Relaxed structures: Cmc21 Si2N2O(100) on I4/mcm KInTe2(211)

3 cells of Si2N2O(100) on 1 of KInTe2(211), with [011] along [1-1-1]; the film is strained by +4.8% and −4.6% in the plane and −0.3% along its normal. The learned potential PET-MAD placed the film on the substrate, for up to three pairs of terminations. DFT then relaxed up to 6 Å on each side of the interface, with the rest of the substrate held and the rest of the film rigid, and the same atoms of each slab alone.

The interface (14 In, 14 K, 60 N, 30 O, 60 Si and 28 Te atoms), relaxed in r2SCAN+rVV10:
206
Lattice="7.1144 0 0 -1.4415 11.2276 0 0 0 60.48" pbc="T T F"
K 5.352 10.792 7.212
Te 2.963 4.546 7.376
In 5.613 5.2 7.783
Te -0.33 7.585 7.767
Te 1.68 11.004 7.802
Te 6.735 2.767 8.543
In 3.936 2.298 8.761
K 3.248 7.966 8.824
K 1.35 5.335 10.499
In 0.706 10.856 10.479
Te 5.024 10.507 10.764
Te 4.937 5.758 11.238
Te 3.04 2.124 11.43
Te 1.574 8.619 11.945
K 6.618 2.618 12.195
In 5.898 8.231 12.195
In 4.007 5.592 13.901
K 3.286 11.206 13.901
Te 1.216 5.205 14.152
Te 1.17 0.464 14.653
Te 4.952 8.081 14.857
Te 4.907 3.34 15.358
In 2.116 2.953 15.608
K 1.395 8.567 15.608
In 0.225 0.314 17.314
K -0.496 5.928 17.314
Te 3.107 11.154 17.565
Te 3.061 6.413 18.066
Te 1.17 2.803 18.27
Te -0.317 9.289 18.77
K 4.727 3.288 19.021
In 4.007 8.902 19.021
K 2.837 0.649 20.727
In 2.116 6.263 20.727
Te -0.675 5.876 20.977
Te 6.394 1.135 21.478
Te 3.061 8.752 21.682
Te 3.015 4.011 22.183
In 0.225 3.623 22.433
K -0.496 9.237 22.433
In 5.448 0.984 24.14
K 4.727 6.598 24.14
Te 2.657 0.597 24.39
Te 6.406 3.452 25.112
Te 1.223 7.001 25.108
Te 4.836 10.016 25.729
K 2.792 3.741 25.797
In 2.069 9.615 25.858
Te 4.642 6.184 27.553
In 0.066 7.334 27.65
Te 0.885 9.819 28.405
K 0.508 1.542 28.834
K 3.92 8.702 29.6
In 5.502 4.909 29.863
Te 1.181 5.636 29.939
Te 4.338 2.395 30.066
O 0.884 2.555 31.032
O 2.603 10.194 31.007
O 4.976 6.551 31.063
Si 3.73 2.388 32.519
Si 1.006 3.082 32.484
Si 0.86 6.07 32.483
Si 2.446 10.614 32.482
Si 5.279 6.851 32.593
N 3.022 0.825 32.924
N 2.626 3.616 32.939
N 0.146 4.55 32.934
N -0.205 7.348 32.912
N 4.444 8.302 33.067
Si 5.034 9.854 33.144
N 4.037 11.135 33.094
N 2.287 6.412 33.397
N 5.121 2.717 33.505
N 1.927 9.228 33.52
N -0.512 10.17 33.501
N 0.524 1.782 33.628
N 4.77 5.499 33.581
Si 1.652 0.552 33.89
Si 6.024 1.346 33.928
Si 5.881 4.248 33.89
Si 3.145 4.982 33.857
Si 2.959 7.941 33.877
Si 0.348 8.71 33.858
O 3.008 4.605 35.441
O 3.379 7.881 35.443
O 0.179 8.315 35.435
O 2.032 0.399 35.46
O 5.882 0.831 35.466
O 6.287 4.165 35.46
Si 1.576 0.482 37.016
Si 5.984 1.251 37.015
Si 5.839 4.225 37.016
Si 3.132 4.993 37.015
Si 2.987 7.967 37.016
Si 0.28 8.736 37.015
N 0.479 1.728 37.387
N 5.111 2.672 37.38
N 4.742 5.471 37.387
N 2.259 6.415 37.38
N 1.89 9.213 37.387
N -0.593 10.158 37.38
N 2.98 0.8 37.936
N 2.611 3.599 37.93
N 0.128 4.543 37.936
N -0.241 7.341 37.93
N 4.39 8.286 37.936
N 4.021 11.084 37.93
Si 3.708 2.353 38.301
Si 1.001 3.122 38.303
Si 0.856 6.095 38.301
Si 5.263 6.865 38.303
Si 5.118 9.838 38.301
Si 2.411 10.607 38.303
O 4.112 2.323 39.87
O 0.907 2.697 39.87
O 1.26 6.065 39.87
O 5.169 6.439 39.87
O 5.522 9.808 39.87
O 2.317 10.182 39.87
Si 3.708 2.353 41.439
Si 1.001 3.122 41.438
Si 0.856 6.096 41.439
Si 5.263 6.865 41.438
Si 5.118 9.838 41.439
Si 2.411 10.607 41.438
N 2.98 0.801 41.803
N 2.611 3.599 41.81
N 0.128 4.544 41.803
N -0.241 7.342 41.81
N 4.39 8.286 41.803
N 4.021 11.084 41.81
N 0.48 1.728 42.353
N 5.111 2.672 42.359
N 4.742 5.47 42.353
N 2.259 6.414 42.359
N 1.89 9.213 42.353
N -0.593 10.157 42.359
Si 1.577 0.481 42.724
Si 5.984 1.251 42.726
Si 5.839 4.224 42.724
Si 3.132 4.993 42.726
Si 2.987 7.966 42.724
Si 0.28 8.736 42.726
O 1.981 0.452 44.293
O 5.89 0.825 44.293
O 6.243 4.194 44.293
O 3.038 4.568 44.293
O 3.391 7.937 44.293
O 0.186 8.31 44.293
Si 1.576 0.482 45.862
Si 5.984 1.251 45.861
Si 5.839 4.225 45.862
Si 3.132 4.993 45.861
Si 2.987 7.967 45.862
Si 0.28 8.736 45.861
N 0.479 1.728 46.233
N 5.111 2.672 46.226
N 4.742 5.471 46.233
N 2.259 6.415 46.226
N 1.89 9.213 46.233
N -0.593 10.158 46.226
N 2.98 0.8 46.782
N 2.611 3.599 46.776
N 0.128 4.543 46.782
N -0.241 7.341 46.776
N 4.39 8.286 46.782
N 4.021 11.084 46.776
Si 3.708 2.353 47.147
Si 1.001 3.122 47.149
Si 0.856 6.095 47.147
Si 5.263 6.865 47.149
Si 5.118 9.838 47.147
Si 2.411 10.607 47.149
O 4.108 2.306 48.713
O 0.953 2.705 48.722
O 1.256 6.049 48.713
O 5.216 6.447 48.722
O 5.518 9.792 48.713
O 2.364 10.19 48.722
Si 3.707 2.287 50.287
Si 1.002 3.129 50.294
Si 0.855 6.03 50.287
Si 5.264 6.872 50.294
Si 5.117 9.772 50.287
Si 2.412 10.614 50.294
N 2.973 0.781 50.641
N 0.121 4.523 50.641
N 4.383 8.266 50.641
N 2.639 3.567 50.68
N -0.213 7.309 50.68
N 4.049 11.052 50.68
N 5.131 2.643 51.145
N 2.279 6.386 51.145
N -0.573 10.129 51.145
Si 6.076 1.311 51.18
N 0.555 1.697 51.179
Si 3.224 5.053 51.18
N 4.817 5.439 51.179
Si 0.372 8.796 51.18
N 1.965 9.182 51.179
Si 1.67 0.467 51.79
Si 5.933 4.21 51.79
Si 3.081 7.952 51.79
O 1.949 0.322 53.275
O 6.211 4.065 53.275
O 3.359 7.807 53.275

The slab of I4/mcm KInTe2(211) alone (14 In, 14 K and 28 Te atoms), relaxed in r2SCAN+rVV10:
56
Lattice="7.1144 0 0 -1.4415 11.2276 0 0 0 35.84" pbc="T T F"
K 5.352 10.792 6.963
Te 2.963 4.546 7.126
In 5.613 5.2 7.534
Te -0.33 7.585 7.518
Te 1.68 11.004 7.553
Te 6.735 2.767 8.293
In 3.936 2.298 8.511
K 3.248 7.966 8.575
K 1.35 5.335 10.25
In 0.706 10.856 10.229
Te 5.024 10.507 10.515
Te 4.937 5.758 10.989
Te 3.04 2.124 11.181
Te 1.574 8.619 11.695
K 6.618 2.618 11.945
In 5.898 8.231 11.945
In 4.007 5.592 13.652
K 3.286 11.206 13.652
Te 1.216 5.205 13.902
Te 1.17 0.464 14.403
Te 4.952 8.081 14.607
Te 4.907 3.34 15.108
In 2.116 2.953 15.358
K 1.395 8.567 15.358
In 0.225 0.314 17.065
K -0.496 5.928 17.065
Te 3.107 11.154 17.315
Te 3.061 6.413 17.816
Te 1.17 2.803 18.02
Te -0.317 9.289 18.521
K 4.727 3.288 18.771
In 4.007 8.902 18.771
K 2.837 0.649 20.478
In 2.116 6.263 20.478
Te -0.675 5.876 20.728
Te 6.394 1.135 21.229
Te 3.061 8.752 21.433
Te 3.015 4.011 21.933
In 0.225 3.623 22.184
K -0.496 9.237 22.184
In 5.448 0.984 23.89
K 4.727 6.598 23.89
Te 2.657 0.597 24.141
Te 1.194 7.088 24.639
Te 6.406 3.456 24.844
Te 4.881 9.932 25.335
K 2.858 3.896 25.596
In 2.085 9.583 25.613
K 1.001 1.255 27.29
In 0.312 6.908 27.316
Te 4.622 6.475 27.512
Te 4.556 1.641 28.289
In 5.705 4.03 28.288
Te 1.114 9.427 28.279
Te 1.234 4.664 28.749
K 4.541 9.645 28.93

The strained slab of Cmc21 Si2N2O(100) alone (60 N, 30 O and 60 Si atoms), relaxed in r2SCAN+rVV10:
150
Lattice="7.1144 0 0 -1.4415 11.2276 0 0 0 35.84" pbc="T T F"
O 5.431 6.283 6.723
O 2.292 2.413 7.286
O 3.698 9.93 7.368
Si 5.263 6.563 8.214
Si 3.458 2.099 8.518
Si 1.216 2.82 8.51
Si 4.852 9.577 8.59
Si 2.624 10.317 8.608
N 3.032 0.418 8.748
N 0.17 4.186 8.669
Si 0.752 5.764 8.83
N 4.442 7.931 8.89
N 5.096 2.366 9.036
N -0.268 7.015 8.96
N 0.448 1.39 9.119
N -0.615 9.863 9.057
N 4.741 5.138 9.191
N 1.864 8.878 9.224
N 2.289 6.102 9.316
N 2.572 3.197 9.491
Si 1.547 0.158 9.602
Si 5.805 3.906 9.599
N 3.994 10.675 9.593
Si 5.976 1.039 9.716
Si 2.995 7.688 9.708
Si 0.246 8.511 9.659
Si 3.217 4.729 9.781
O 1.847 0.278 11.223
O 6.181 4.039 11.212
O 5.967 1.131 11.305
O 3.314 7.795 11.29
O 0.164 8.335 11.284
O 3.172 4.639 11.36
Si 1.58 0.481 12.869
Si 5.988 1.25 12.868
Si 5.843 4.223 12.869
Si 3.136 4.992 12.868
Si 2.991 7.966 12.869
Si 0.284 8.735 12.868
N 0.483 1.727 13.24
N 5.115 2.671 13.233
N 4.746 5.469 13.24
N 2.263 6.414 13.233
N 1.894 9.212 13.24
N -0.589 10.156 13.233
N 2.984 0.799 13.789
N 2.615 3.598 13.783
N 0.132 4.542 13.789
N -0.237 7.34 13.783
N 4.394 8.284 13.789
N 4.025 11.083 13.783
Si 3.712 2.351 14.154
Si 1.005 3.121 14.156
Si 0.86 6.094 14.154
Si 5.267 6.863 14.156
Si 5.122 9.836 14.154
Si 2.415 10.606 14.156
O 4.116 2.321 15.723
O 0.911 2.695 15.723
O 1.264 6.064 15.723
O 5.173 6.438 15.723
O 5.526 9.807 15.723
O 2.321 10.18 15.723
Si 3.712 2.352 17.292
Si 1.005 3.121 17.291
Si 0.86 6.094 17.292
Si 5.267 6.863 17.291
Si 5.122 9.837 17.292
Si 2.415 10.606 17.291
N 2.984 0.8 17.656
N 2.614 3.598 17.663
N 0.132 4.542 17.656
N -0.237 7.341 17.663
N 4.394 8.285 17.656
N 4.025 11.083 17.663
N 0.484 1.726 18.206
N 5.115 2.67 18.212
N 4.746 5.469 18.206
N 2.263 6.413 18.212
N 1.894 9.211 18.206
N -0.589 10.156 18.212
Si 1.581 0.48 18.577
Si 5.988 1.25 18.579
Si 5.843 4.223 18.577
Si 3.136 4.992 18.579
Si 2.991 7.965 18.577
Si 0.284 8.735 18.579
O 1.985 0.45 20.146
O 5.894 0.824 20.146
O 6.247 4.193 20.146
O 3.042 4.566 20.146
O 3.395 7.935 20.146
O 0.19 8.309 20.146
Si 1.58 0.481 21.715
Si 5.988 1.25 21.714
Si 5.843 4.223 21.715
Si 3.136 4.992 21.714
Si 2.991 7.966 21.715
Si 0.284 8.735 21.714
N 0.483 1.727 22.086
N 5.115 2.671 22.079
N 4.746 5.469 22.086
N 2.263 6.414 22.079
N 1.894 9.212 22.086
N -0.589 10.156 22.079
N 2.984 0.799 22.635
N 2.615 3.598 22.629
N 0.132 4.542 22.635
N -0.237 7.34 22.629
N 4.394 8.284 22.635
N 4.025 11.083 22.629
Si 3.712 2.351 23
Si 1.005 3.121 23.002
Si 0.86 6.094 23
Si 5.267 6.863 23.002
Si 5.122 9.836 23
Si 2.415 10.606 23.002
O 4.112 2.305 24.566
O 0.957 2.704 24.575
O 1.26 6.048 24.566
O 5.22 6.446 24.575
O 5.522 9.79 24.566
O 2.368 10.188 24.575
Si 3.711 2.286 26.14
Si 1.006 3.128 26.147
Si 0.859 6.028 26.14
Si 5.268 6.87 26.147
Si 5.121 9.771 26.14
Si 2.416 10.613 26.147
N 2.977 0.78 26.494
N 2.643 3.565 26.533
N 0.125 4.522 26.494
N -0.209 7.308 26.533
N 4.387 8.264 26.494
N 4.053 11.05 26.533
Si 6.08 1.309 27.033
N 0.559 1.696 27.032
N 5.135 2.642 26.997
Si 3.228 5.052 27.033
N 4.822 5.438 27.032
N 2.283 6.385 26.997
Si 0.376 8.794 27.033
N 1.97 9.181 27.032
N -0.569 10.127 26.997
Si 1.674 0.466 27.643
Si 5.937 4.208 27.643
Si 3.085 7.951 27.643
O 1.953 0.321 29.128
O 6.215 4.064 29.128
O 3.363 7.806 29.128
